Relaxed point defects in FeSi2 (P4/mmm)

Each is one defect in a periodic cell, named by the atoms that it adds and removes. Nearby atoms may have rearranged, and its site needn't be the most stable one. Unless it was free, the lattice is the bulk crystal's, which may come from another functional.

Sn in place of one Fe atom (Fe17Si36Sn, net moment 6.9 μB), relaxed in r2SCAN:
54
Lattice="0 8.0512 -5.1016 8.0512 0 -5.1016 0 -8.0512 -5.1016" pbc="T T T"
Si 6.717 -3.994 -11.579
Si 4.058 -1.334 -11.579
Si 6.721 -1.33 -11.555
Si 4.058 1.334 -11.579
Si 6.721 1.33 -11.555
Si 6.717 3.994 -11.579
Fe 5.395 -2.656 -10.203
Fe 2.636 0 -10.203
Fe 5.37 0 -10.203
Fe 5.395 2.656 -10.203
Si 6.721 -1.33 -8.852
Si 6.721 1.33 -8.852
Si 4.026 -4.026 -8.816
Si 6.717 -3.994 -8.828
Si 4.058 -1.334 -8.828
Si 4.058 1.334 -8.828
Si 4.026 4.026 -8.816
Si 6.717 3.994 -8.828
Si 6.521 -6.521 -8.73
Si 1.531 -1.531 -8.73
Si 1.531 1.531 -8.73
Si 6.521 6.521 -8.73
Si 1.531 -6.521 -6.575
Si 6.521 -1.531 -6.575
Si 6.521 1.531 -6.575
Si 1.531 6.521 -6.575
Si 1.334 -3.994 -6.477
Si 4.026 -4.026 -6.489
Si 1.33 -1.33 -6.453
Si 3.994 -1.334 -6.477
Si 1.33 1.33 -6.453
Si 3.994 1.334 -6.477
Si 1.334 3.994 -6.477
Si 4.026 4.026 -6.489
Fe 0 -5.415 -5.102
Fe 2.743 -5.308 -5.102
Fe 0 -2.681 -5.102
Fe 2.656 -2.656 -5.102
Fe 5.308 -2.743 -5.102
Fe 0 0 -5.102
Fe 2.681 0 -5.102
Fe 5.415 0 -5.102
Fe 0 2.681 -5.102
Fe 2.656 2.656 -5.102
Fe 5.308 2.743 -5.102
Fe 2.743 5.308 -5.102
Fe 0 5.415 -5.102
Si 1.334 -3.994 -3.726
Si 1.33 -1.33 -3.75
Si 3.994 -1.334 -3.726
Si 1.33 1.33 -3.75
Si 3.994 1.334 -3.726
Si 1.334 3.994 -3.726
Sn 0 0 0

Sn in place of one Si atom (Fe18Si35Sn, net moment 2.7 μB), relaxed in r2SCAN:
54
Lattice="0 8.0512 -5.1016 8.0512 0 -5.1016 0 -8.0512 -5.1016" pbc="T T T"
Si 6.704 -4.02 -11.6
Si 4.031 -1.348 -11.6
Si 6.717 -1.334 -11.589
Si 4.029 1.342 -11.604
Si 6.717 1.342 -11.569
Si 6.717 4.018 -11.589
Fe 8.031 -5.348 -10.268
Fe 2.704 -0.02 -10.268
Fe 5.392 -5.365 -10.211
Fe 2.686 -2.659 -10.211
Fe 5.367 -2.684 -10.21
Fe 8.049 -2.708 -10.211
Fe 5.343 -0.002 -10.211
Fe 8.009 -0.043 -10.172
Fe 5.343 2.686 -10.211
Fe 8.009 2.726 -10.172
Fe 8.049 5.392 -10.211
Si 6.653 -6.709 -8.832
Si 4.038 -4.014 -8.826
Si 6.718 -4.034 -8.83
Si 1.342 -1.398 -8.832
Si 6.697 -1.354 -8.826
Si 4.017 -1.334 -8.83
Si 4.082 1.342 -8.832
Si 6.714 1.342 -8.831
Si 4.017 4.017 -8.83
Si 6.697 4.038 -8.826
Si 6.718 6.718 -8.83
Sn 1.342 1.342 -8.63
Si 1.342 -6.709 -6.5
Si 1.342 -4.022 -6.502
Si 4.031 -4.02 -6.498
Si 1.342 -1.334 -6.467
Si 4.018 -1.334 -6.488
Si 6.704 -1.348 -6.498
Si 4.018 1.342 -6.467
Si 6.706 1.342 -6.502
Si 1.342 4.018 -6.467
Si 4.018 4.018 -6.488
Si 1.342 6.706 -6.502
Si 1.342 1.342 -6.233
Fe 2.704 -5.348 -5.166
Fe 8.031 -0.02 -5.166
Fe 2.686 -2.708 -5.109
Fe 5.367 -2.684 -5.109
Fe 2.726 -0.043 -5.07
Fe 5.392 -0.002 -5.109
Fe 2.726 2.726 -5.07
Si 1.342 -3.969 -3.731
Si 4.038 -1.354 -3.725
Si 1.342 -1.338 -3.73
Si 1.342 1.342 -3.716
Si 4.021 1.342 -3.73
Si 1.342 4.021 -3.73
